Relaxed structures from a DFT study of gaseous In(Me-amd); name: (N,N'-dimethylacetamidinato)indium

They can include metastable forms and fragments. An ion may have rearranged or come apart. Learned potentials proposed many of the starting structures.

The neutral form of In(Me-amd) (4 C, 9 H, 1 In and 2 N atoms, singlet), relaxed in ωB97X-D3(BJ):
16
pbc="F F F"
In 2.905 -0.01 -0.424
C 0.242 2.373 -0.624
N 0.863 1.088 -0.396
C 0.184 0.01 -0.028
C -1.309 -0.016 0.198
N 0.93 -1.078 0.129
C 0.359 -2.344 0.527
H -0.253 2.782 0.277
H 1.019 3.095 -0.918
H -0.506 2.355 -1.439
H -1.525 -0.336 1.229
H -1.776 0.962 0.027
H -1.776 -0.753 -0.473
H -0.132 -2.305 1.518
H 1.161 -3.095 0.594
H -0.386 -2.729 -0.196

The cation of In(Me-amd) (4 C, 9 H, 1 In and 2 N atoms, charge +1, doublet), relaxed in ωB97X-D3(BJ):
16
pbc="F F F"
In 3.192 -0.01 -0.532
C 0.701 -0.508 2.292
N 1.065 -0.227 0.922
C 0.145 0.008 -0.013
C -1.341 0.023 0.208
N 0.708 0.222 -1.206
C -0.109 0.482 -2.367
H 0.03 -1.381 2.354
H 1.608 -0.712 2.876
H 0.178 0.354 2.741
H -1.805 -0.822 -0.325
H -1.607 -0.05 1.269
H -1.778 0.947 -0.198
H -0.856 -0.315 -2.518
H 0.528 0.555 -3.258
H -0.659 1.432 -2.246
